Relaxed surfaces of LiTlBa2Mg4W2P4O24 (C2)

Miller indices refer to the conventional cell with roughly a = 5.0 Å, b = 8.5 Å, c = 22.2 Å, beta = 96.6°. A slab's termination, or an adsorbate's site, needn't be the most stable one. Unless it was free, the lattice is the bulk crystal's, which may come from another functional.

A (001) slab (4 Ba, 2 Li, 8 Mg, 48 O, 8 P, 2 Tl and 4 W atoms), relaxed in r2SCAN+rVV10:
76
Lattice="4.9084 0 0 0 8.5696 0 0 0 37.8312" pbc="T T F"
O 2.323 2.866 7.809
O 4.778 7.151 7.809
W 2.322 2.866 9.507
W 4.776 7.151 9.507
O 0.685 0.053 10.177
O 3.169 1.412 10.177
O 0.637 2.849 10.171
O 3.14 4.337 10.176
O 0.715 5.697 10.177
O 3.092 7.134 10.171
Mg 2.32 0.008 11.335
Mg 4.774 4.293 11.335
Mg 4.773 1.44 11.435
Mg 2.319 5.724 11.434
O 1.625 1.57 12.536
O 3.787 2.91 12.536
O 1.549 4.119 12.534
O 4.079 5.855 12.535
O 1.333 7.195 12.536
O 4.004 8.404 12.535
P 2.318 2.867 13.06
P 4.773 7.151 13.06
O 2.316 2.869 14.572
O 4.771 7.153 14.572
Ba 2.318 0.012 15.109
Ba 4.772 4.297 15.11
O 4.773 1.439 15.606
O 2.319 5.726 15.608
P 4.771 1.444 17.116
P 2.317 5.729 17.117
O 0.698 0.237 17.638
O 3.308 1.322 17.635
O 0.484 2.776 17.632
O 3.152 4.522 17.639
O 0.853 5.607 17.636
O 2.938 7.061 17.634
Li 2.318 0.027 18.914
Tl 2.317 2.876 18.914
Li 4.771 4.312 18.917
Tl 4.772 7.161 18.917
O 3.936 0.237 20.193
O 1.327 1.322 20.195
O 4.15 2.776 20.197
O 1.482 4.522 20.193
O 3.781 5.607 20.197
O 1.696 7.061 20.2
P 4.772 1.444 20.714
P 2.318 5.728 20.715
O 4.77 1.441 22.224
O 2.316 5.724 22.225
Ba 2.317 0.012 22.722
Ba 4.771 4.296 22.723
O 2.318 2.868 23.259
O 4.772 7.154 23.259
P 2.316 2.866 24.772
P 4.77 7.151 24.771
O 3.009 1.57 25.296
O 0.847 2.91 25.295
O 3.085 4.119 25.297
O 0.555 5.855 25.295
O 3.301 7.195 25.295
O 0.631 8.404 25.297
Mg 4.769 1.44 26.397
Mg 2.315 5.725 26.397
Mg 2.315 0.008 26.496
Mg 4.769 4.293 26.496
O 3.949 0.053 27.655
O 1.465 1.412 27.655
O 3.997 2.849 27.66
O 1.495 4.338 27.655
O 3.919 5.697 27.654
O 1.543 7.134 27.66
W 2.313 2.866 28.324
W 4.767 7.151 28.324
O 2.311 2.866 30.022
O 4.765 7.151 30.022
